Relaxed structures from a DFT study of CO adsorbed on TiN(111), with a full layer of O in the places of the next N

They can include metastable forms and reference structures, such as a clean host or a free molecule. Learned potentials proposed many of the starting structures, and made any amorphous part.

A slab (CN36O25Ti48), relaxed in r2SCAN+rVV10 with the first 48 atoms held:
110
Lattice="10.3475 0 0 -5.1737 8.9612 0 0 0 26" pbc="T T F"
O 1.725 0 5
O 6.898 0 5
O -0.862 1.494 5
O 4.311 1.494 5
O 1.725 2.987 5
O 6.898 2.987 5
O -0.862 4.481 5
O 4.311 4.481 5
O -3.449 5.974 5
O 1.725 5.974 5
O -0.862 7.468 5
O 4.311 7.468 5
Ti 3.449 0 5.95
Ti 8.623 0 5.95
Ti 0.862 1.494 5.95
Ti 6.036 1.494 5.95
Ti -1.725 2.987 5.95
Ti 3.449 2.987 5.95
Ti 0.862 4.481 5.95
Ti 6.036 4.481 5.95
Ti -1.725 5.974 5.95
Ti 3.449 5.974 5.95
Ti -4.311 7.468 5.95
Ti 0.862 7.468 5.95
N 0 0 7.17
N 5.174 0 7.17
N 2.587 1.494 7.17
N 7.761 1.494 7.17
N 0 2.987 7.17
N 5.174 2.987 7.17
N -2.587 4.481 7.17
N 2.587 4.481 7.17
N 0 5.974 7.17
N 5.174 5.974 7.17
N -2.587 7.468 7.17
N 2.587 7.468 7.17
Ti 1.725 0 8.389
Ti 6.898 0 8.389
Ti -0.862 1.494 8.389
Ti 4.311 1.494 8.389
Ti 1.725 2.987 8.389
Ti 6.898 2.987 8.389
Ti -0.862 4.481 8.389
Ti 4.311 4.481 8.389
Ti -3.449 5.974 8.389
Ti 1.725 5.974 8.389
Ti -0.862 7.468 8.389
Ti 4.311 7.468 8.389
N 3.45 0.002 9.609
N 8.623 0.002 9.609
N 0.863 1.495 9.609
N 6.037 1.495 9.609
N -1.724 2.989 9.61
N 3.45 2.989 9.61
N 0.863 4.482 9.609
N 6.037 4.482 9.609
N -1.724 5.976 9.609
N 3.45 5.976 9.609
N -4.311 7.469 9.609
N 0.863 7.469 9.609
Ti 0.001 0.003 10.819
Ti 5.175 0.003 10.819
Ti 2.588 1.495 10.819
Ti 7.762 1.496 10.819
Ti 0.002 2.99 10.819
Ti 5.175 2.99 10.819
Ti -2.586 4.484 10.82
Ti 2.588 4.484 10.819
Ti 0.001 5.976 10.82
Ti 5.175 5.976 10.819
Ti -2.585 7.47 10.819
Ti 2.589 7.47 10.82
N 1.726 0.004 12.057
N 6.899 0.003 12.059
N -0.861 1.496 12.059
N 4.313 1.496 12.058
N 1.726 2.989 12.059
N 6.899 2.989 12.059
N -0.861 4.483 12.059
N 4.313 4.483 12.059
N -3.448 5.976 12.058
N 1.726 5.976 12.059
N -0.861 7.47 12.059
N 4.311 7.471 12.057
Ti 3.456 0.011 13.303
Ti 8.631 0.012 13.305
Ti 0.869 1.505 13.305
Ti 6.043 1.506 13.303
Ti -1.717 2.999 13.302
Ti 3.456 2.999 13.302
Ti 0.869 4.494 13.303
Ti 6.043 4.493 13.306
Ti -1.718 5.987 13.304
Ti 3.455 5.987 13.301
Ti -4.306 7.48 13.291
Ti 0.869 7.48 13.301
O 0.001 0.002 14.226
O 5.174 0.002 14.228
O 2.587 1.495 14.228
O 7.761 1.495 14.227
O 0.001 2.988 14.227
O 5.174 2.989 14.228
O -2.587 4.482 14.226
O 2.588 4.482 14.228
O 0 5.976 14.228
O 5.174 5.975 14.228
O -2.587 7.47 14.228
O 2.588 7.47 14.228
C 6.541 6.473 17.028
O 5.997 7.458 17.079

A slab (CN36O25Ti48), relaxed in r2SCAN+rVV10 with the first 48 atoms held:
110
Lattice="10.3475 0 0 -5.1737 8.9612 0 0 0 26" pbc="T T F"
O 1.725 0 5
O 6.898 0 5
O -0.862 1.494 5
O 4.311 1.494 5
O 1.725 2.987 5
O 6.898 2.987 5
O -0.862 4.481 5
O 4.311 4.481 5
O -3.449 5.974 5
O 1.725 5.974 5
O -0.862 7.468 5
O 4.311 7.468 5
Ti 3.449 0 5.95
Ti 8.623 0 5.95
Ti 0.862 1.494 5.95
Ti 6.036 1.494 5.95
Ti -1.725 2.987 5.95
Ti 3.449 2.987 5.95
Ti 0.862 4.481 5.95
Ti 6.036 4.481 5.95
Ti -1.725 5.974 5.95
Ti 3.449 5.974 5.95
Ti -4.311 7.468 5.95
Ti 0.862 7.468 5.95
N 0 0 7.17
N 5.174 0 7.17
N 2.587 1.494 7.17
N 7.761 1.494 7.17
N 0 2.987 7.17
N 5.174 2.987 7.17
N -2.587 4.481 7.17
N 2.587 4.481 7.17
N 0 5.974 7.17
N 5.174 5.974 7.17
N -2.587 7.468 7.17
N 2.587 7.468 7.17
Ti 1.725 0 8.389
Ti 6.898 0 8.389
Ti -0.862 1.494 8.389
Ti 4.311 1.494 8.389
Ti 1.725 2.987 8.389
Ti 6.898 2.987 8.389
Ti -0.862 4.481 8.389
Ti 4.311 4.481 8.389
Ti -3.449 5.974 8.389
Ti 1.725 5.974 8.389
Ti -0.862 7.468 8.389
Ti 4.311 7.468 8.389
N 3.45 0.002 9.61
N 8.624 0.002 9.609
N 0.863 1.495 9.609
N 6.037 1.495 9.609
N -1.724 2.989 9.609
N 3.45 2.989 9.61
N 0.863 4.482 9.61
N 6.037 4.482 9.609
N -1.724 5.976 9.609
N 3.45 5.976 9.609
N -4.311 7.469 9.609
N 0.863 7.469 9.609
Ti 0.002 0.003 10.819
Ti 5.176 0.003 10.82
Ti 2.588 1.497 10.819
Ti 7.762 1.497 10.819
Ti 0.001 2.99 10.819
Ti 5.175 2.99 10.819
Ti -2.585 4.484 10.819
Ti 2.589 4.484 10.819
Ti 0.001 5.978 10.819
Ti 5.175 5.978 10.819
Ti -2.585 7.47 10.819
Ti 2.589 7.47 10.82
N 1.726 0.003 12.058
N 6.899 0.003 12.059
N -0.86 1.497 12.058
N 4.313 1.496 12.059
N 1.726 2.99 12.059
N 6.9 2.99 12.058
N -0.861 4.484 12.058
N 4.312 4.483 12.059
N -3.447 5.976 12.058
N 1.726 5.977 12.059
N -0.861 7.47 12.059
N 4.313 7.469 12.058
Ti 3.456 0.011 13.303
Ti 8.627 0.011 13.295
Ti 0.869 1.506 13.306
Ti 6.044 1.505 13.303
Ti -1.719 2.999 13.302
Ti 3.456 2.999 13.304
Ti 0.869 4.492 13.303
Ti 6.043 4.492 13.301
Ti -1.718 5.986 13.303
Ti 3.456 5.987 13.305
Ti -4.305 7.479 13.3
Ti 0.869 7.48 13.305
O 0.001 0.001 14.226
O 5.174 0.002 14.228
O 2.587 1.495 14.228
O 7.763 1.497 14.228
O -0.001 2.989 14.226
O 5.175 2.989 14.228
O -2.586 4.482 14.228
O 2.588 4.482 14.228
O 0 5.976 14.228
O 5.175 5.976 14.228
O -2.587 7.469 14.228
O 2.588 7.469 14.228
O 8.8 0.343 17.075
C 9.684 1.041 17.056

A slab (CN36O25Ti48), relaxed in r2SCAN+rVV10 with the first 48 atoms held:
110
Lattice="10.3475 0 0 -5.1737 8.9612 0 0 0 26" pbc="T T F"
O 1.725 0 5
O 6.898 0 5
O -0.862 1.494 5
O 4.311 1.494 5
O 1.725 2.987 5
O 6.898 2.987 5
O -0.862 4.481 5
O 4.311 4.481 5
O -3.449 5.974 5
O 1.725 5.974 5
O -0.862 7.468 5
O 4.311 7.468 5
Ti 3.449 0 5.95
Ti 8.623 0 5.95
Ti 0.862 1.494 5.95
Ti 6.036 1.494 5.95
Ti -1.725 2.987 5.95
Ti 3.449 2.987 5.95
Ti 0.862 4.481 5.95
Ti 6.036 4.481 5.95
Ti -1.725 5.974 5.95
Ti 3.449 5.974 5.95
Ti -4.311 7.468 5.95
Ti 0.862 7.468 5.95
N 0 0 7.17
N 5.174 0 7.17
N 2.587 1.494 7.17
N 7.761 1.494 7.17
N 0 2.987 7.17
N 5.174 2.987 7.17
N -2.587 4.481 7.17
N 2.587 4.481 7.17
N 0 5.974 7.17
N 5.174 5.974 7.17
N -2.587 7.468 7.17
N 2.587 7.468 7.17
Ti 1.725 0 8.389
Ti 6.898 0 8.389
Ti -0.862 1.494 8.389
Ti 4.311 1.494 8.389
Ti 1.725 2.987 8.389
Ti 6.898 2.987 8.389
Ti -0.862 4.481 8.389
Ti 4.311 4.481 8.389
Ti -3.449 5.974 8.389
Ti 1.725 5.974 8.389
Ti -0.862 7.468 8.389
Ti 4.311 7.468 8.389
N 3.45 0.002 9.61
N 8.623 0.002 9.609
N 0.863 1.495 9.609
N 6.037 1.495 9.609
N -1.724 2.989 9.609
N 3.45 2.989 9.609
N 0.863 4.482 9.61
N 6.037 4.482 9.61
N -1.724 5.976 9.609
N 3.45 5.976 9.609
N -4.311 7.469 9.609
N 0.863 7.469 9.609
Ti 0.002 0.003 10.819
Ti 5.176 0.003 10.82
Ti 2.588 1.497 10.819
Ti 7.761 1.497 10.819
Ti 0.001 2.989 10.82
Ti 5.175 2.99 10.819
Ti -2.585 4.483 10.819
Ti 2.589 4.483 10.819
Ti 0.001 5.977 10.819
Ti 5.174 5.978 10.82
Ti -2.586 7.47 10.819
Ti 2.588 7.47 10.819
N 1.726 0.003 12.059
N 6.898 0.003 12.058
N -0.86 1.497 12.057
N 4.312 1.496 12.059
N 1.726 2.989 12.059
N 6.899 2.989 12.059
N -0.861 4.483 12.059
N 4.312 4.483 12.059
N -3.448 5.977 12.059
N 1.726 5.977 12.059
N -0.861 7.47 12.059
N 4.314 7.469 12.058
Ti 3.455 0.012 13.302
Ti 8.631 0.012 13.29
Ti 0.868 1.505 13.306
Ti 6.044 1.506 13.306
Ti -1.718 2.999 13.302
Ti 3.456 3 13.303
Ti 0.869 4.493 13.301
Ti 6.043 4.492 13.301
Ti -1.718 5.986 13.304
Ti 3.456 5.987 13.303
Ti -4.306 7.48 13.305
Ti 0.87 7.48 13.305
O 0.001 0.002 14.227
O 5.174 0.002 14.226
O 2.587 1.495 14.227
O 7.761 1.496 14.228
O 0.001 2.988 14.228
O 5.174 2.988 14.228
O -2.586 4.482 14.228
O 2.588 4.482 14.228
O 0.001 5.976 14.228
O 5.174 5.976 14.228
O -2.587 7.469 14.227
O 2.587 7.469 14.228
C 7.445 0.03 17.015
O 8.568 0.043 17.1

A slab (CN36O25Ti48), relaxed in rev-vdW-DF2 with the first 48 atoms held:
110
Lattice="10.362 0 0 -5.181 8.9737 0 0 0 26.0364" pbc="T T F"
O 1.727 0 5.007
O 6.908 0 5.007
O -0.863 1.496 5.007
O 4.317 1.496 5.007
O 1.727 2.991 5.007
O 6.908 2.991 5.007
O -0.863 4.487 5.007
O 4.317 4.487 5.007
O -3.454 5.982 5.007
O 1.727 5.982 5.007
O -0.863 7.479 5.007
O 4.317 7.479 5.007
Ti 3.454 0 5.958
Ti 8.635 0 5.958
Ti 0.863 1.496 5.958
Ti 6.045 1.496 5.958
Ti -1.727 2.991 5.958
Ti 3.454 2.991 5.958
Ti 0.863 4.487 5.958
Ti 6.045 4.487 5.958
Ti -1.727 5.982 5.958
Ti 3.454 5.982 5.958
Ti -4.317 7.479 5.958
Ti 0.863 7.479 5.958
N 0 0 7.18
N 5.181 0 7.18
N 2.591 1.496 7.18
N 7.772 1.496 7.18
N 0 2.991 7.18
N 5.181 2.991 7.18
N -2.591 4.487 7.18
N 2.591 4.487 7.18
N 0 5.982 7.18
N 5.181 5.982 7.18
N -2.591 7.479 7.18
N 2.591 7.479 7.18
Ti 1.727 0 8.401
Ti 6.908 0 8.401
Ti -0.863 1.496 8.401
Ti 4.317 1.496 8.401
Ti 1.727 2.991 8.401
Ti 6.908 2.991 8.401
Ti -0.863 4.487 8.401
Ti 4.317 4.487 8.401
Ti -3.454 5.982 8.401
Ti 1.727 5.982 8.401
Ti -0.863 7.479 8.401
Ti 4.317 7.479 8.401
N 3.455 0.002 9.622
N 8.636 0.002 9.622
N 0.864 1.497 9.622
N 6.045 1.497 9.622
N -1.726 2.993 9.622
N 3.455 2.993 9.622
N 0.864 4.488 9.621
N 6.045 4.489 9.622
N -1.726 5.984 9.622
N 3.455 5.984 9.622
N -4.316 7.48 9.622
N 0.864 7.48 9.622
Ti 0.001 0.003 10.834
Ti 5.182 0.003 10.835
Ti 2.592 1.498 10.834
Ti 7.773 1.498 10.835
Ti 0.002 2.994 10.834
Ti 5.183 2.995 10.834
Ti -2.589 4.49 10.834
Ti 2.591 4.49 10.834
Ti 0.001 5.985 10.834
Ti 5.183 5.985 10.834
Ti -2.588 7.481 10.835
Ti 2.593 7.481 10.834
N 1.729 0.003 12.073
N 6.91 0.003 12.073
N -0.862 1.498 12.073
N 4.319 1.498 12.073
N 1.729 2.993 12.072
N 6.909 2.994 12.073
N -0.862 4.489 12.072
N 4.319 4.489 12.072
N -3.453 5.984 12.073
N 1.728 5.985 12.072
N -0.863 7.481 12.073
N 4.319 7.481 12.072
Ti 3.46 0.01 13.323
Ti 8.64 0.01 13.32
Ti 0.869 1.506 13.319
Ti 6.051 1.506 13.321
Ti -1.72 3.003 13.317
Ti 3.46 3.003 13.319
Ti 0.87 4.498 13.318
Ti 6.051 4.499 13.321
Ti -1.72 5.994 13.318
Ti 3.46 5.993 13.316
Ti -4.312 7.489 13.317
Ti 0.869 7.49 13.313
O 0 0.001 14.254
O 5.181 0.003 14.252
O 2.591 1.497 14.254
O 7.772 1.497 14.254
O 0.001 2.993 14.254
O 5.182 2.993 14.254
O -2.59 4.488 14.254
O 2.59 4.489 14.253
O 0.002 5.982 14.254
O 5.181 5.984 14.254
O -2.59 7.48 14.254
O 2.592 7.478 14.254
C 1.32 6.774 17.098
O 1.945 5.843 17.267

A slab (CN36O25Ti48), relaxed in vdW-DF2 with the first 48 atoms held:
110
Lattice="10.6041 0 0 -5.3021 9.1834 0 0 0 26.6448" pbc="T T F"
O 1.768 0 5.124
O 7.069 0 5.124
O -0.883 1.531 5.124
O 4.418 1.531 5.124
O 1.768 3.061 5.124
O 7.069 3.061 5.124
O -0.883 4.592 5.124
O 4.418 4.592 5.124
O -3.535 6.122 5.124
O 1.768 6.122 5.124
O -0.883 7.653 5.124
O 4.418 7.653 5.124
Ti 3.534 0 6.098
Ti 8.837 0 6.098
Ti 0.883 1.531 6.098
Ti 6.186 1.531 6.098
Ti -1.768 3.061 6.098
Ti 3.534 3.061 6.098
Ti 0.883 4.592 6.098
Ti 6.186 4.592 6.098
Ti -1.768 6.122 6.098
Ti 3.534 6.122 6.098
Ti -4.418 7.653 6.098
Ti 0.883 7.653 6.098
N 0 0 7.348
N 5.302 0 7.348
N 2.651 1.531 7.348
N 7.953 1.531 7.348
N 0 3.061 7.348
N 5.302 3.061 7.348
N -2.651 4.592 7.348
N 2.651 4.592 7.348
N 0 6.122 7.348
N 5.302 6.122 7.348
N -2.651 7.653 7.348
N 2.651 7.653 7.348
Ti 1.768 0 8.597
Ti 7.069 0 8.597
Ti -0.883 1.531 8.597
Ti 4.418 1.531 8.597
Ti 1.768 3.061 8.597
Ti 7.069 3.061 8.597
Ti -0.883 4.592 8.597
Ti 4.418 4.592 8.597
Ti -3.535 6.122 8.597
Ti 1.768 6.122 8.597
Ti -0.883 7.653 8.597
Ti 4.418 7.653 8.597
N 3.535 0.002 9.832
N 8.837 0.002 9.832
N 0.884 4.593 9.832
N 6.186 4.593 9.832
N 0.884 1.532 9.852
N 6.186 1.532 9.852
N -1.767 3.062 9.852
N 3.536 3.062 9.852
N -1.767 6.124 9.852
N 3.535 6.124 9.852
N -4.417 7.654 9.852
N 0.885 7.654 9.852
Ti 5.273 0.003 11.088
Ti 10.575 0.003 11.088
Ti 2.667 1.507 11.089
Ti 7.97 1.506 11.089
Ti 0.017 3.091 11.091
Ti 5.319 3.091 11.091
Ti 2.622 4.595 11.088
Ti 7.924 4.595 11.088
Ti 0.016 6.099 11.087
Ti 5.319 6.099 11.088
Ti -2.633 7.682 11.092
Ti 2.668 7.682 11.091
N 4.413 7.666 12.35
N 1.781 0.002 12.351
N 7.084 0.003 12.35
N 4.413 1.522 12.353
N 9.715 1.521 12.353
N 1.762 3.074 12.35
N 7.064 3.074 12.351
N -0.87 4.594 12.35
N 4.432 4.593 12.35
N 1.762 6.113 12.351
N 7.064 6.113 12.353
N -0.89 7.666 12.35
Ti 0.886 1.54 13.57
Ti 6.189 1.54 13.571
Ti -1.761 3.069 13.569
Ti 3.54 3.07 13.57
Ti -1.762 6.131 13.57
Ti 3.538 6.131 13.569
Ti -4.413 7.661 13.568
Ti 0.889 7.661 13.563
Ti 3.54 0.009 13.792
Ti 8.841 0.01 13.787
Ti 0.89 4.6 13.781
Ti 6.192 4.603 13.788
O 5.289 0.002 14.567
O 10.59 0.001 14.569
O 2.658 1.52 14.569
O 7.96 1.52 14.569
O 0.009 3.078 14.567
O 5.311 3.078 14.567
O 2.637 4.594 14.568
O 7.94 4.593 14.569
O 0.008 6.11 14.568
O 5.309 6.111 14.569
O -2.642 7.669 14.568
O 2.661 7.668 14.568
C 1.288 6.993 17.423
O 1.783 5.978 17.532

A slab (N36O24Ti48), relaxed in vdW-DF2 with the first 48 atoms held:
108
Lattice="10.6041 0 0 -5.3021 9.1834 0 0 0 26.6448" pbc="T T F"
O 1.768 0 5.124
O 7.069 0 5.124
O -0.883 1.531 5.124
O 4.418 1.531 5.124
O 1.768 3.061 5.124
O 7.069 3.061 5.124
O -0.883 4.592 5.124
O 4.418 4.592 5.124
O -3.535 6.122 5.124
O 1.768 6.122 5.124
O -0.883 7.653 5.124
O 4.418 7.653 5.124
Ti 3.534 0 6.098
Ti 8.837 0 6.098
Ti 0.883 1.531 6.098
Ti 6.186 1.531 6.098
Ti -1.768 3.061 6.098
Ti 3.534 3.061 6.098
Ti 0.883 4.592 6.098
Ti 6.186 4.592 6.098
Ti -1.768 6.122 6.098
Ti 3.534 6.122 6.098
Ti -4.418 7.653 6.098
Ti 0.883 7.653 6.098
N 0 0 7.348
N 5.302 0 7.348
N 2.651 1.531 7.348
N 7.953 1.531 7.348
N 0 3.061 7.348
N 5.302 3.061 7.348
N -2.651 4.592 7.348
N 2.651 4.592 7.348
N 0 6.122 7.348
N 5.302 6.122 7.348
N -2.651 7.653 7.348
N 2.651 7.653 7.348
Ti 1.768 0 8.597
Ti 7.069 0 8.597
Ti -0.883 1.531 8.597
Ti 4.418 1.531 8.597
Ti 1.768 3.061 8.597
Ti 7.069 3.061 8.597
Ti -0.883 4.592 8.597
Ti 4.418 4.592 8.597
Ti -3.535 6.122 8.597
Ti 1.768 6.122 8.597
Ti -0.883 7.653 8.597
Ti 4.418 7.653 8.597
N 3.535 0.002 9.832
N 8.837 0.001 9.832
N 0.884 4.593 9.832
N 6.187 4.593 9.832
N 0.884 1.532 9.852
N 6.186 1.532 9.852
N -1.766 3.062 9.852
N 3.536 3.062 9.853
N -1.767 6.124 9.852
N 3.535 6.124 9.852
N -4.417 7.654 9.852
N 0.885 7.654 9.852
Ti 5.273 0.003 11.088
Ti 10.575 0.003 11.088
Ti 2.667 1.508 11.089
Ti 7.97 1.506 11.089
Ti 0.017 3.091 11.092
Ti 5.319 3.091 11.091
Ti 2.622 4.595 11.088
Ti 7.925 4.595 11.089
Ti 0.017 6.099 11.088
Ti 5.319 6.099 11.088
Ti -2.633 7.682 11.093
Ti 2.668 7.682 11.092
N 1.781 0.002 12.351
N 7.083 0.002 12.351
N 4.413 1.521 12.353
N 9.715 1.521 12.353
N 1.762 3.075 12.351
N 7.064 3.074 12.351
N -0.87 4.594 12.351
N 4.432 4.594 12.351
N 1.762 6.113 12.353
N 7.064 6.113 12.353
N -0.889 7.666 12.351
N 4.413 7.666 12.351
Ti 0.886 1.54 13.57
Ti 6.189 1.54 13.57
Ti -1.761 3.069 13.569
Ti 3.541 3.07 13.569
Ti -1.762 6.131 13.571
Ti 3.538 6.132 13.571
Ti -4.413 7.661 13.568
Ti 0.889 7.66 13.567
Ti 3.541 0.01 13.79
Ti 8.842 0.01 13.788
Ti 0.889 4.601 13.785
Ti 6.192 4.602 13.787
O 5.288 0.002 14.57
O 10.591 0.001 14.569
O 2.659 1.519 14.57
O 7.96 1.52 14.569
O 0.009 3.077 14.568
O 5.311 3.078 14.568
O 2.638 4.593 14.569
O 7.94 4.593 14.569
O 0.007 6.111 14.569
O 5.31 6.111 14.569
O -2.641 7.67 14.568
O 2.661 7.669 14.568
